Relaxed point defects in TlKSnSe5 (I4/mcm)

Each is one defect in a periodic cell, named by the atoms that it adds and removes. Nearby atoms may have rearranged, and its site needn't be the most stable one. Unless it was free, the lattice is the bulk crystal's, which may come from another functional.

Sn in place of one Se atom (K8Se39Sn9Tl8, charge -1, atomic moments summing to 0.7 μB), relaxed in r2SCAN+rVV10:
64
Lattice="-7.9124 -7.9124 0 7.9124 -7.9124 0 0 0 14.0264" pbc="T T T"
K 0.105 -7.72 0.004
Se -0.018 -3.953 0.038
K 3.756 -4.03 0.018
Se -3.9 -7.974 0.052
Se -5.302 -6.569 1.8
Se 2.588 -6.53 1.847
Se -1.366 -5.298 1.811
Se -1.386 -13.312 1.875
Se 1.392 -10.417 1.907
Se 5.319 -9.271 1.855
Se 1.338 -2.585 1.896
Se -2.585 -9.286 1.955
Tl -0.001 -15.777 3.5
Sn -0.003 -11.873 3.455
Tl 3.921 -11.885 3.495
Tl 0.004 -7.899 3.516
Sn 3.945 -7.897 3.516
Tl 3.955 -3.982 3.522
Sn -3.964 -7.87 3.581
Sn -0.018 -3.977 3.553
Se -1.382 -10.491 5.116
Se -5.397 -9.299 5.118
Se 2.559 -9.287 5.135
Se -1.416 -2.56 5.127
Se 1.364 -13.223 5.153
Se 5.313 -6.535 5.19
Se -2.578 -6.45 5.156
Se 1.361 -5.334 5.214
Se 0.002 -11.869 6.963
K 3.971 -11.848 7.004
K -0.043 -7.884 7.002
Se 3.94 -7.898 7.01
K 7.887 -7.92 6.991
Se -0.008 -3.957 7.048
K 3.938 -3.937 7.013
Se -4 -7.907 7.087
Se -5.347 -9.283 8.725
Se 1.405 -13.281 8.816
Se -1.366 -10.493 8.82
Se 2.591 -9.296 8.828
Se -2.594 -6.538 8.807
Se 5.348 -6.539 8.871
Se 1.363 -5.319 8.888
Se -1.358 -2.574 8.862
Sn 0.029 -11.903 10.453
Tl -3.884 -11.847 10.518
Tl 0.008 -8.005 10.514
Sn 3.996 -7.961 10.491
Tl -7.77 -7.931 10.493
Tl -3.954 -4.079 10.493
Sn 0.005 -3.932 10.547
Sn -3.786 -8.113 10.57
Se -1.387 -13.309 12.036
Se 1.459 -10.562 12.09
Se 2.587 -6.534 12.066
Se -1.392 -5.356 12.129
Se 5.331 -9.299 12.215
Se -5.268 -6.603 12.158
Se 1.394 -2.554 12.177
Se -2.344 -9.506 12.535
Sn -0.537 -11.333 13.929
K -7.906 -7.908 14
Se 3.971 -7.924 14.009
K -3.966 -3.967 14.015

Sn in place of one Se atom (K8Se39Sn9Tl8, charge -3, atomic moments summing to 0.6 μB), loosely relaxed in r2SCAN+rVV10:
64
Lattice="-7.9124 -7.9124 0 7.9124 -7.9124 0 0 0 14.0264" pbc="T T T"
Se -3.782 -8.102 0.049
Se 3.958 -7.91 0.012
K 0.238 -7.749 0.032
K 3.752 -4.153 0.053
Se -0.022 -3.953 0.066
Se -5.295 -6.585 1.702
Se 5.226 -9.189 1.848
Se -1.389 -5.281 1.806
Se -1.565 -13.247 1.92
Se 1.292 -2.569 1.894
Se 1.337 -10.357 1.972
Se -2.626 -9.269 2.057
Se 2.43 -6.388 2.059
Sn -0.103 -11.838 3.459
Tl 3.873 -11.824 3.465
Tl 7.835 -7.843 3.477
Sn -4.043 -7.804 3.592
Tl -0.045 -7.849 3.554
Sn 3.874 -7.808 3.559
Sn -0.04 -3.977 3.576
Tl 3.873 -3.933 3.57
Se 1.313 -13.212 5.101
Se 2.516 -9.282 5.127
Se -5.498 -9.235 5.101
Se -2.641 -6.349 5.115
Se -1.461 -2.52 5.084
Se -1.435 -10.449 5.151
Se 5.309 -6.493 5.222
Se 1.36 -5.347 5.191
Se -0.016 -11.85 6.951
K 3.987 -11.794 7.005
Se 3.914 -7.874 7.038
K 7.839 -7.945 7.011
K -0.076 -7.821 7.009
K 3.877 -3.905 7.028
Se -4.023 -7.864 7.101
Se -0.021 -3.937 7.09
Se -5.338 -9.24 8.7
Se -2.631 -6.511 8.749
Se 1.414 -13.261 8.752
Se -1.354 -10.475 8.804
Se 2.581 -9.254 8.794
Se 5.32 -6.517 8.869
Se 1.317 -5.255 8.889
Se -1.397 -2.536 8.936
Sn 0.078 -11.879 10.42
Tl -0.039 -7.982 10.54
Sn 4.026 -7.991 10.503
Tl -7.694 -7.921 10.478
Tl -3.937 -4.122 10.48
Tl -3.864 -11.755 10.568
Sn -3.654 -8.195 10.616
Sn -0.033 -3.888 10.597
Se -1.398 -13.375 11.861
Se 1.539 -10.444 11.94
Se 5.461 -9.411 12.018
Se 2.581 -6.509 11.981
Se -5.227 -6.625 12.142
Se -1.397 -5.38 12.154
Se 1.411 -2.538 12.209
Se -2.02 -9.853 12.933
Sn -0.179 -11.701 13.903
K 3.912 -11.794 13.976
K 7.825 -7.852 13.97

Se in place of one K atom (K7Se41Sn8Tl8, charge +1), loosely relaxed in r2SCAN+rVV10:
64
Lattice="-7.9124 -7.9124 0 7.9124 -7.9124 0 0 0 14.0264" pbc="T T T"
K -0.056 -7.959 0.026
K -3.896 -4.04 0.026
Se -0.061 -3.954 0.005
K 3.733 -3.828 0.042
Se 3.734 -7.894 0.134
Se 0.026 -11.806 0.165
Se -5.327 -6.594 1.709
Se -1.355 -5.389 1.82
Se -1.414 -13.129 1.873
Se 1.355 -10.545 1.915
Se -2.572 -9.317 1.906
Se 5.223 -9.275 1.889
Se 2.537 -6.576 1.865
Se 1.291 -2.566 1.861
Tl -0.034 -15.788 3.15
Tl -3.972 -11.822 3.526
Sn -3.957 -7.864 3.465
Tl -3.968 -4.015 3.504
Sn 0.005 -4.018 3.502
Sn -0.038 -11.891 3.62
Tl -0.045 -7.911 3.553
Sn 3.94 -7.91 3.596
Se -5.314 -9.253 5.11
Se -2.586 -6.493 5.142
Se 1.411 -5.394 5.108
Se -1.404 -2.637 5.113
Se 1.367 -13.288 5.199
Se 2.575 -9.301 5.222
Se 5.332 -6.518 5.197
Se -1.391 -10.492 5.259
K -0.02 -0.076 6.825
Se -3.893 -7.891 6.959
K 0.024 -7.878 7.043
Se 4.001 -7.888 7.049
K -3.984 -3.985 6.992
Se -0.036 -3.99 6.997
K 3.922 -4.016 6.98
Se 0.025 -11.868 7.064
Se -5.179 -9.357 8.763
Se -1.393 -2.69 8.762
Se -1.314 -10.532 8.892
Se 2.679 -9.269 8.922
Se -2.525 -6.527 8.888
Se 5.378 -6.464 8.883
Se 1.385 -5.347 8.899
Se 1.46 -13.247 8.951
Tl -7.68 -8.092 10.223
Sn -3.831 -8.012 10.491
Tl 0.049 -7.966 10.547
Sn 3.941 -7.75 10.513
Tl -3.92 -4.031 10.539
Sn -0.031 -3.986 10.519
Tl 3.818 -3.862 10.485
Sn 0.095 -11.85 10.562
Se -5.266 -6.637 12.088
Se -1.395 -5.392 12.142
Se -2.505 -9.395 12.181
Se 5.512 -9.053 12.218
Se 2.511 -6.47 12.179
Se 1.223 -2.504 12.175
Se -1.567 -13.158 12.283
Se 1.447 -10.521 12.265
Se 7.102 -7.376 12.996
Se -3.968 -7.965 14.007

Se in place of one K atom (K7Se41Sn8Tl8, charge +3), loosely relaxed in r2SCAN+rVV10:
64
Lattice="-7.9124 -7.9124 0 7.9124 -7.9124 0 0 0 14.0264" pbc="T T T"
K -0.028 -7.946 0.018
K -3.967 -11.856 0.061
Se 0.041 -11.87 0.086
K 3.933 -11.873 0.062
Se -3.979 -7.961 0.071
Se 3.967 -7.831 0.121
Se -0.088 -3.97 0.076
Se -1.342 -13.213 1.795
Se -5.31 -6.582 1.786
Se -1.331 -5.376 1.834
Se 1.331 -10.455 1.932
Se -2.568 -9.265 1.911
Se 5.283 -9.26 1.92
Se 2.527 -6.601 1.864
Se 1.33 -2.609 1.875
Tl -0.011 -15.805 3.002
Sn -0.027 -11.894 3.549
Tl 3.904 -11.899 3.518
Sn -3.98 -7.896 3.534
Sn -0.015 -3.977 3.539
Tl 3.946 -3.958 3.51
Tl -0.032 -7.909 3.584
Sn 3.925 -7.897 3.584
Se -5.339 -9.34 5.121
Se -1.467 -2.617 5.108
Se 1.406 -13.208 5.187
Se -1.39 -10.532 5.226
Se 5.239 -6.445 5.195
Se 2.596 -9.265 5.281
Se -2.647 -6.573 5.273
Se 1.299 -5.299 5.292
K 7.846 -7.922 6.389
Se -0.002 -11.893 7.043
Se -4.036 -7.927 7.032
K -3.943 -3.961 7.013
Se -0.034 -3.894 7.028
K 3.922 -3.946 7.012
K -0.018 -7.908 7.093
Se 3.986 -7.897 7.073
Se 1.417 -13.24 8.923
Se -1.376 -10.567 8.88
Se -5.366 -9.344 8.877
Se 2.7 -9.28 8.923
Se -2.672 -6.545 8.942
Se -1.436 -2.491 8.887
Se 5.386 -6.474 8.954
Se 1.355 -5.232 8.957
Tl -7.86 -7.885 9.582
Tl 0.012 -7.947 10.545
Tl -3.957 -11.859 10.553
Tl 3.943 -11.872 10.568
Sn 0.034 -11.844 10.592
Sn -3.963 -8.002 10.584
Sn 4.01 -7.871 10.607
Sn -0.081 -3.886 10.565
Se 1.413 -10.451 12.205
Se -2.555 -9.352 12.199
Se -5.47 -6.671 12.227
Se 2.572 -6.493 12.18
Se -1.428 -5.345 12.152
Se -1.259 -13.361 12.258
Se 5.512 -9.155 12.343
Se 1.213 -2.393 12.297
Se -0.04 -0.072 12.362

Se in place of one K atom (K7Se41Sn8Tl8, charge -1), loosely relaxed in r2SCAN+rVV10:
64
Lattice="-7.9124 -7.9124 0 7.9124 -7.9124 0 0 0 14.0264" pbc="T T T"
K 3.944 -11.856 0.009
Se 3.885 -7.961 0.038
K 0.003 -7.893 -0.001
Se -0.026 -3.974 0.052
Se -0.084 -15.432 0.27
Se -1.339 -13.77 1.204
Se 1.355 -10.614 1.835
Se -1.401 -5.407 1.848
Se -2.546 -9.346 1.87
Se 5.198 -9.31 1.912
Se -5.241 -6.523 1.904
Se 2.521 -6.53 1.889
Se 1.357 -2.693 1.938
Sn 0.021 -12.25 3.316
Tl 0.03 -0.176 3.31
Tl 0.025 -8.101 3.494
Sn -3.851 -7.897 3.521
Tl -3.98 -3.993 3.528
Tl 3.881 -3.992 3.522
Sn 3.877 -7.907 3.556
Sn -0.027 -4.103 3.553
Se -1.287 -10.7 4.97
Se -5.253 -9.316 5.118
Se -1.374 -2.611 5.119
Se 1.458 -13.298 5.228
Se 2.558 -9.314 5.218
Se -2.484 -6.547 5.206
Se 5.308 -6.535 5.168
Se 1.398 -5.36 5.258
Se 0.087 -11.902 6.858
K -3.916 -11.835 7.021
Se -3.893 -7.9 7.021
K 0.032 -7.902 7.002
Se 3.96 -7.894 7.046
K -3.885 -3.914 7.026
K -0.003 -15.782 7.064
Se 0.033 -3.934 7.055
Se -1.385 -10.382 8.697
Se -5.328 -9.186 8.845
Se -2.543 -6.475 8.844
Se 1.466 -13.212 8.895
Se 2.595 -9.262 8.871
Se 5.325 -6.499 8.936
Se 1.392 -5.288 8.917
Se -1.317 -2.524 8.883
Sn 0.014 -11.712 10.332
Tl 3.984 -11.798 10.524
Tl -3.984 -11.702 10.48
Tl -0.028 -7.876 10.502
Sn -3.922 -7.843 10.5
Sn 3.936 -7.887 10.56
Sn 0.026 -3.889 10.567
Tl 0.003 -15.73 11.012
Se -1.447 -13.03 11.944
Se 1.308 -10.41 12.134
Se 2.538 -6.475 12.142
Se -1.393 -5.316 12.134
Se -2.598 -9.232 12.194
Se -5.26 -6.482 12.167
Se 5.261 -9.242 12.275
Se 1.341 -2.556 12.3
Se -0.125 -11.831 13.844
Se -3.956 -7.887 14.022
K 3.882 -3.94 13.991

Se in place of one K atom (K7Se41Sn8Tl8, charge -3), relaxed in r2SCAN+rVV10:
64
Lattice="-7.9124 -7.9124 0 7.9124 -7.9124 0 0 0 14.0264" pbc="T T T"
Se -0.065 -11.838 0.001
Se 4.139 -7.94 0.046
Se -5.27 -6.468 1.687
Se -1.438 -13.082 1.764
Se -1.469 -5.367 1.794
Se 1.314 -2.632 1.829
Se 1.317 -10.451 1.9
Se -2.61 -9.3 1.869
Se 2.37 -6.478 2
Se 5.192 -9.307 2.14
Tl 7.825 -7.845 2.963
Sn -4.003 -7.838 3.432
Sn -0.029 -4.053 3.428
Tl 3.833 -11.864 3.495
Sn -0.113 -11.801 3.527
Tl -0.072 -7.881 3.488
Tl 3.868 -3.966 3.503
Sn 3.791 -7.804 3.624
Se 2.414 -9.295 5.142
Se -5.386 -9.225 5.071
Se 5.283 -6.432 5.12
Se -1.39 -2.626 5.067
Se 1.239 -13.22 5.16
Se -1.492 -10.441 5.185
Se -2.67 -6.479 5.157
Se 1.303 -5.33 5.221
K 7.777 -7.89 6.933
Se -0.042 -3.965 6.925
Se -0.102 -11.839 7
K 3.901 -11.796 6.958
Se -3.994 -7.881 6.956
K -0.09 -7.897 6.966
K 3.967 -4.029 7.039
Se 3.821 -7.959 7.144
Se 2.413 -9.327 8.641
Se -1.423 -10.423 8.818
Se -5.297 -9.303 8.814
Se -2.552 -6.52 8.81
Se 1.383 -5.4 8.819
Se 1.329 -13.191 8.869
Se -1.401 -2.533 8.883
Se 5.233 -6.726 8.958
Tl 3.935 -11.886 10.441
Sn -0.002 -3.994 10.417
Sn -0.013 -11.74 10.496
Sn -3.834 -7.996 10.45
Tl 0.221 -7.91 10.491
Tl 3.954 -4.188 10.5
Sn 4.121 -8.501 10.653
Tl -7.778 -7.851 10.772
Se -1.366 -13.153 12.094
Se 1.454 -10.444 12.137
Se 2.757 -6.68 12.112
Se -5.158 -6.523 12.058
Se -1.402 -5.355 12.06
Se 1.369 -2.722 12.138
Se -2.538 -9.364 12.168
Se 6.073 -8.919 12.942
Se -3.898 -7.903 13.944
Se 0.026 -4.005 13.948
Se 0.013 -15.791 13.962
K 4.092 -11.661 13.981
K 0.029 -7.858 13.974
K 3.822 -4.069 14.008

Se in place of one K atom (K7Se41Sn8Tl8, charge -2, atomic moments summing to 0.6 μB), loosely relaxed in r2SCAN+rVV10:
64
Lattice="-7.9124 -7.9124 0 7.9124 -7.9124 0 0 0 14.0264" pbc="T T T"
K 3.853 -11.809 0.018
Se 3.871 -7.978 0.045
K 0.064 -7.918 0.037
Se 7.887 -7.915 0.031
Se -0.001 -3.994 0.069
Se -1.141 -14.055 1
Se -1.415 -5.383 1.839
Se 1.233 -10.677 1.897
Se -2.521 -9.355 1.893
Se 5.194 -9.316 1.927
Se -5.262 -6.559 1.859
Se 2.575 -6.502 1.891
Se 1.401 -2.731 1.959
Tl 0.087 -0.124 3.272
Sn -0.426 -12.133 3.374
Tl 3.727 -11.895 3.515
Tl 0.034 -8.104 3.512
Sn -3.855 -7.89 3.495
Sn 3.896 -7.897 3.573
Sn -0.037 -4.1 3.562
Tl 3.941 -3.977 3.561
Se -5.26 -9.268 5.13
Se -1.381 -2.598 5.12
Se 1.269 -13.196 5.176
Se -1.35 -10.425 5.24
Se 2.535 -9.296 5.204
Se -2.522 -6.494 5.173
Se 5.357 -6.53 5.156
Se 1.406 -5.357 5.257
Se 0.031 -11.8 6.865
K -3.879 -11.82 7.041
K 3.959 -11.85 7
Se -3.903 -7.841 6.997
K 0.012 -7.845 7.032
K 0.036 -15.741 7.065
Se 3.96 -7.884 7.064
Se 0.032 -3.919 7.055
Se -1.397 -10.32 8.801
Se -5.289 -9.191 8.83
Se 2.587 -9.235 8.837
Se -2.528 -6.439 8.841
Se 1.479 -13.201 8.924
Se 5.321 -6.515 8.942
Se 1.408 -5.266 8.914
Se -1.313 -2.528 8.875
Sn 0.054 -11.679 10.362
Tl 3.949 -11.773 10.524
Tl -3.956 -11.707 10.497
Sn -3.875 -7.852 10.477
Tl -0.001 -7.877 10.529
Sn 3.917 -7.894 10.57
Sn 0.031 -3.891 10.574
Tl 0.055 -15.76 10.949
Se -1.418 -13.112 11.868
Se 1.352 -10.353 12.094
Se -2.549 -9.233 12.184
Se -5.208 -6.502 12.164
Se 2.555 -6.456 12.158
Se -1.395 -5.296 12.158
Se 5.263 -9.245 12.264
Se 1.403 -2.6 12.298
Se -0.12 -12.062 13.903
K -3.856 -11.921 14.018
Se -3.925 -7.885 13.997

Se in place of one Tl atom (K8Se41Sn8Tl7, charge +1), loosely relaxed in r2SCAN+rVV10:
64
Lattice="-7.9124 -7.9124 0 7.9124 -7.9124 0 0 0 14.0264" pbc="T T T"
K -3.948 -11.87 0.017
K 3.922 -11.897 0.015
K -0.015 -7.861 0.041
Se 4.032 -7.88 0.036
Se -0.035 -3.874 0.008
Se 1.361 -10.558 1.848
Se -2.658 -9.259 1.832
Se 2.652 -6.529 1.793
Se -1.404 -5.273 1.8
Se -5.583 -6.588 2.002
Se 1.308 -2.425 2.029
Se -1.265 -13.53 2.052
Se 5.562 -9.178 2.141
Se -0.034 -15.732 2.467
Sn -4.013 -7.92 3.535
Tl -0.027 -7.902 3.493
Sn -0.04 -3.983 3.538
Sn 0.067 -11.92 3.577
Sn 3.957 -7.806 3.595
Tl -3.948 -3.958 3.576
Tl 3.912 -3.945 3.573
Se -1.385 -10.487 5.073
Se 2.548 -9.282 5.097
Se -2.591 -6.553 5.144
Se 1.363 -5.383 5.122
Se -5.304 -9.332 5.196
Se -1.405 -2.667 5.237
Se 1.451 -13.164 5.309
Se 5.219 -6.439 5.328
K 7.887 -7.902 6.592
Se 0.045 -11.843 7.022
Se -3.933 -7.956 6.994
K 0.009 -7.924 7.022
Se -0.042 -4.001 7.016
K 3.968 -11.848 7.08
Se 3.913 -7.864 7.053
K 3.895 -3.937 7.077
Se -5.321 -9.28 8.799
Se -1.333 -2.628 8.793
Se 1.352 -13.206 8.878
Se -1.442 -10.433 8.9
Se 2.524 -9.345 8.937
Se 5.277 -6.554 8.901
Se -2.527 -6.512 8.923
Se 1.423 -5.424 8.989
Tl -0.003 -0.038 10.211
Sn -0.085 -11.846 10.496
Sn 3.951 -8.004 10.544
Sn -3.974 -7.892 10.474
Tl -0.018 -7.929 10.55
Sn 0.038 -3.958 10.515
Tl -3.934 -3.943 10.534
Tl 3.926 -3.934 10.538
Se -1.44 -13.281 12.085
Se -5.376 -6.491 12.051
Se 5.322 -9.375 12.175
Se -1.333 -5.275 12.229
Se 1.415 -2.606 12.172
Se 1.219 -10.555 12.324
Se -2.67 -9.177 12.302
Se 2.642 -6.633 12.281
K 0.002 -0.033 13.487
Se 0.027 -11.974 14.017
Se -4.069 -7.946 13.997

Se in place of one Tl atom (K8Se41Sn8Tl7, charge -1), relaxed in r2SCAN+rVV10:
64
Lattice="-7.9124 -7.9124 0 7.9124 -7.9124 0 0 0 14.0264" pbc="T T T"
Se 4.012 -8.016 0.04
Se -0.054 -11.899 0.096
K 0.002 -15.742 0.331
Se -4.916 -6.599 1.387
Se 2.587 -6.65 1.793
Se -1.36 -5.325 1.791
Se -1.52 -13.144 1.852
Se -2.62 -9.413 1.905
Se 1.392 -2.576 1.882
Se 1.308 -10.505 1.951
Se 5.378 -9.344 1.967
Se -6.457 -6.601 3.414
Sn -4.122 -7.956 3.503
Sn 3.98 -7.922 3.532
Tl -0.061 -7.836 3.506
Tl 3.854 -4.059 3.521
Tl -4.033 -4.046 3.476
Sn -0.025 -3.941 3.48
Sn -0.204 -11.765 3.561
Se 2.551 -9.289 5.146
Se -2.685 -6.591 5.124
Se -1.465 -2.589 5.075
Se -1.593 -10.367 5.162
Se -5.273 -9.532 5.204
Se 5.323 -6.545 5.192
Se 1.262 -5.358 5.185
Se 1.147 -12.969 5.389
K 0.051 -0.087 6.708
Se -4.011 -8.017 6.932
K -0.062 -7.996 7.036
Se 3.946 -7.906 7.016
K -3.922 -3.965 7.004
Se -0.126 -3.944 6.972
Se -0.319 -11.689 7.148
K 3.981 -4.082 7.05
Se 1.214 -13.141 8.839
Se -5.34 -9.383 8.778
Se -2.58 -6.526 8.817
Se 1.31 -5.308 8.849
Se -1.411 -2.532 8.811
Se 2.598 -9.319 8.851
Se 5.351 -6.584 8.904
Se -1.513 -10.361 9.239
Sn -3.941 -7.974 10.384
Sn 3.999 -7.997 10.538
Tl -7.858 -7.903 10.507
Tl 0.114 -7.834 10.525
Tl 3.854 -4.065 10.526
Tl -3.996 -4.013 10.502
Sn -0.041 -3.892 10.491
Sn 0.004 -11.853 10.655
Se -2.411 -9.468 11.797
Se -5.248 -6.666 12.087
Se -1.383 -5.313 12.136
Se -1.389 -13.296 12.22
Se 5.432 -9.313 12.188
Se 2.619 -6.628 12.203
Se 1.344 -2.552 12.176
Se 1.42 -10.511 12.274
Se -3.761 -8.266 13.898
K 4.029 -11.704 13.985
K -0.113 -8 14.016
Se 0.025 -3.958 14.01
K 3.882 -3.956 14.005

Se in place of one Tl atom (K8Se41Sn8Tl7, charge -3), relaxed in r2SCAN+rVV10:
64
Lattice="-7.9124 -7.9124 0 7.9124 -7.9124 0 0 0 14.0264" pbc="T T T"
Se -0.173 -11.893 0.045
Se 3.873 -7.986 0.01
Se -0.008 -3.952 0.009
K 3.901 -11.906 0.073
K 7.55 -7.758 0.15
Se -3.741 -7.472 0.08
Se -1.844 -12.861 1.538
Se 2.53 -6.593 1.79
Se -1.337 -5.405 1.777
Se 5.236 -9.357 1.878
Se 1.292 -2.533 1.907
Se 1.271 -10.773 1.997
Se -2.562 -9.251 1.983
Se -5.69 -6.815 1.966
Se 0.15 -15.03 3.333
Tl -0.047 -8.122 3.509
Sn 3.946 -7.888 3.492
Tl -3.967 -4.039 3.544
Sn -0.032 -4.016 3.489
Tl 3.903 -3.903 3.473
Sn 0.004 -12.453 3.557
Sn -3.99 -7.921 3.562
Se -1.288 -10.756 5.107
Se 2.615 -9.333 5.119
Se -1.362 -2.549 5.085
Se -5.281 -9.359 5.213
Se -2.521 -6.593 5.203
Se 5.267 -6.5 5.153
Se 1.309 -5.387 5.194
Se 1.824 -12.965 5.448
K 0.159 -15.621 6.667
Se 0.131 -11.832 7.014
Se -3.88 -7.982 7.047
K 0.001 -8.04 7
Se 3.934 -7.935 6.995
K 3.933 -3.991 6.992
Se 0 -3.92 6.972
K -3.644 -3.905 7.122
Se -1.418 -10.543 8.808
Se 2.619 -9.322 8.806
Se -1.25 -2.443 8.815
Se -5.3 -9.251 8.856
Se -2.523 -6.571 8.915
Se 5.335 -6.57 8.89
Se 1.36 -5.321 8.858
Se 1.46 -13.231 8.99
Tl 0.046 -15.765 10.494
Tl -3.917 -11.838 10.472
Sn 0.02 -11.786 10.52
Tl 0.011 -7.984 10.491
Sn 3.934 -7.949 10.526
Tl -3.969 -3.971 10.545
Sn 0 -3.911 10.498
Sn -3.834 -8.019 10.583
Se -2.379 -9.515 11.969
Se -1.436 -13.21 12.064
Se 1.51 -10.474 12.092
Se 2.556 -6.534 12.139
Se -1.349 -5.346 12.123
Se 5.307 -9.319 12.183
Se -5.191 -6.549 12.222
Se 1.267 -2.465 12.188
K -4.203 -11.555 13.923
K -0.052 -8.108 14.003

Se in place of one Tl atom (K8Se41Sn8Tl7, charge -5), relaxed in r2SCAN+rVV10:
64
Lattice="-7.9124 -7.9124 0 7.9124 -7.9124 0 0 0 14.0264" pbc="T T T"
Se -0.141 -11.873 0.024
Se 3.815 -8.028 0.024
Se 0.009 -3.921 0.03
Se -3.785 -7.564 0.094
K -3.965 -4.002 0.057
K 7.474 -7.744 0.18
Se -1.814 -12.845 1.525
Se -1.295 -5.435 1.766
Se 5.186 -9.36 1.855
Se -2.586 -9.249 1.911
Se -5.668 -6.834 1.929
Se 2.5 -6.582 1.873
Se 1.3 -2.547 1.909
Se 1.318 -10.812 1.987
Se 0.141 -15.029 3.368
Tl -3.967 -11.849 3.459
Tl -0.002 -8.178 3.493
Sn -3.981 -7.934 3.548
Sn 3.938 -7.88 3.507
Sn 0.076 -4.128 3.507
Tl -3.851 -4.025 3.549
Sn 0.042 -12.466 3.565
Se 1.625 -5.649 4.764
Se -1.316 -2.703 5.047
Se -1.278 -10.783 5.097
Se 2.639 -9.361 5.137
Se -5.261 -9.384 5.197
Se -2.506 -6.611 5.195
Se 5.31 -6.543 5.188
Se 1.87 -12.97 5.474
K -7.785 -7.857 6.682
Se 0.166 -11.851 7.013
Se -3.868 -7.98 7.045
Se 3.914 -7.903 7.004
K 0.098 -7.797 6.976
Se -0.043 -4.167 7.023
K 3.682 -4.094 6.965
K -3.532 -3.841 7.148
Se -1.435 -10.516 8.762
Se 2.569 -9.292 8.833
Se -5.329 -9.234 8.86
Se -2.55 -6.556 8.916
Se 5.285 -6.507 8.883
Se 1.25 -5.248 8.946
Se 1.438 -13.204 8.979
Se -1.452 -2.191 9.068
Tl -3.966 -11.819 10.456
Tl 3.966 -11.83 10.544
Sn -0.005 -11.735 10.494
Sn 3.97 -7.972 10.538
Tl 0.021 -7.898 10.498
Sn -0.106 -3.731 10.528
Tl 0.004 -15.735 10.552
Sn -3.865 -7.99 10.591
Se -2.41 -9.493 11.977
Se -1.459 -13.148 12.061
Se 1.499 -10.448 12.084
Se 5.374 -9.35 12.118
Se 2.561 -6.546 12.133
Se -1.37 -5.291 12.138
Se -5.218 -6.522 12.219
Se 1.26 -2.383 12.256
K 3.667 -3.733 13.913
K -0.006 -8.081 14.003

Se in place of one Tl atom (K8Se41Sn8Tl7, charge -2, atomic moments summing to 0.7 μB), relaxed in r2SCAN+rVV10:
64
Lattice="-7.9124 -7.9124 0 7.9124 -7.9124 0 0 0 14.0264" pbc="T T T"
Se 3.993 -8.008 0.048
Se -0.108 -11.909 0.103
K -0.024 -15.71 0.313
Se -4.986 -6.527 1.357
Se -1.646 -13.137 1.716
Se -2.573 -9.421 1.791
Se 2.569 -6.648 1.803
Se -1.355 -5.33 1.794
Se 1.294 -10.549 1.944
Se 1.39 -2.527 1.914
Se 5.372 -9.334 1.966
Se 1.408 -14.393 3.385
Sn -0.085 -12.041 3.53
Sn -4.14 -8.018 3.455
Tl -0.102 -7.944 3.499
Sn 3.975 -7.914 3.532
Tl -4.047 -4.098 3.501
Sn -0.009 -3.95 3.476
Tl 3.895 -4.012 3.515
Se -1.506 -10.504 5.099
Se 2.561 -9.293 5.145
Se -2.669 -6.644 5.147
Se -1.439 -2.589 5.074
Se 5.332 -6.523 5.169
Se 1.261 -5.376 5.185
Se -5.297 -9.551 5.305
Se 1.288 -12.971 5.587
K 0.061 -0.061 6.727
Se -3.993 -8.045 6.896
K -0.117 -8.031 7.02
Se 3.948 -7.907 7.016
K -3.825 -3.974 7.033
Se -0.111 -3.958 6.962
Se -0.28 -11.706 7.148
K 4.009 -4.057 7.057
Se -5.368 -9.394 8.814
Se 2.607 -9.305 8.833
Se 1.319 -5.32 8.847
Se -1.388 -2.517 8.81
Se 1.239 -13.131 8.891
Se 5.341 -6.573 8.909
Se -2.544 -6.506 8.865
Se -1.526 -10.348 9.242
Sn -3.967 -7.952 10.374
Sn 3.993 -7.989 10.544
Tl -7.856 -7.881 10.51
Tl 0.086 -7.84 10.52
Tl -4.003 -4.017 10.52
Tl 3.857 -4.032 10.525
Sn -0.027 -3.888 10.48
Sn -0.004 -11.831 10.671
Se -2.446 -9.43 11.835
Se -5.271 -6.622 12.069
Se -1.429 -13.28 12.203
Se 5.429 -9.297 12.196
Se 2.609 -6.618 12.201
Se -1.361 -5.289 12.157
Se 1.331 -2.528 12.17
Se 1.432 -10.478 12.252
Se -3.78 -8.241 13.897
K 4.004 -11.669 14.002
K -0.085 -8.008 14.009
Se 0.015 -3.934 14.008
K 3.812 -3.912 13.982

Se in place of one Sn atom (K8Se41Sn7Tl8, charge -2), loosely relaxed in r2SCAN+rVV10:
64
Lattice="-7.9124 -7.9124 0 7.9124 -7.9124 0 0 0 14.0264" pbc="T T T"
K -0.071 -15.682 0.028
K 3.898 -11.777 0.038
Se -0.03 -3.931 0.005
Se 0.194 -11.521 0.148
Se 4.01 -7.849 0.056
Se -1.457 -12.926 1.586
Se 1.441 -10.377 1.798
Se -2.603 -9.297 1.821
Se -5.395 -6.523 1.838
Se 2.639 -6.512 1.85
Se -1.384 -5.364 1.784
Se 5.361 -9.23 1.913
Se 1.331 -2.566 1.914
Tl 0.006 -8.159 3.442
Sn -3.97 -7.893 3.446
Tl 3.543 -11.919 3.543
Sn -0.047 -4.035 3.493
Tl 3.976 -3.989 3.499
Tl 0.016 -15.767 3.583
Se -0.413 -12.514 3.64
Sn 3.969 -7.882 3.571
Se -1.31 -10.705 4.979
Se -5.316 -9.328 5.079
Se 2.536 -9.306 5.098
Se -1.385 -2.566 5.085
Se -2.58 -6.6 5.158
Se 5.362 -6.527 5.247
Se 1.347 -5.358 5.18
Se 1.668 -13.434 5.568
Se 0.251 -12.092 6.961
K -3.869 -11.822 7.008
Se -3.88 -8.012 6.955
K 0.008 -7.999 6.974
K -3.853 -3.862 7.03
Se 0.021 -3.929 6.993
K -7.88 -7.935 7.076
Se 3.945 -7.903 7.055
Se -5.334 -9.32 8.818
Se -2.577 -6.551 8.812
Se -1.334 -2.551 8.832
Se -1.429 -10.414 8.949
Se 2.552 -9.305 8.925
Se 5.275 -6.581 8.858
Se 1.385 -5.297 8.867
Se 1.379 -13.227 9.009
Sn -3.953 -7.938 10.448
Tl -3.875 -11.848 10.505
Tl 3.961 -11.823 10.518
Tl -0.008 -7.928 10.48
Sn 0.028 -3.903 10.52
Tl -0.05 -15.763 10.553
Sn -0.038 -11.762 10.577
Sn 3.93 -7.945 10.571
Se 1.537 -10.334 11.966
Se -1.434 -13.231 12.077
Se -5.317 -6.524 12.081
Se -1.365 -5.299 12.141
Se 5.351 -9.276 12.224
Se -2.595 -9.238 12.202
Se 2.583 -6.491 12.164
Se 1.329 -2.5 12.211
Se -3.942 -7.92 13.968
K 0.107 -7.939 13.987
K 3.813 -3.878 13.97
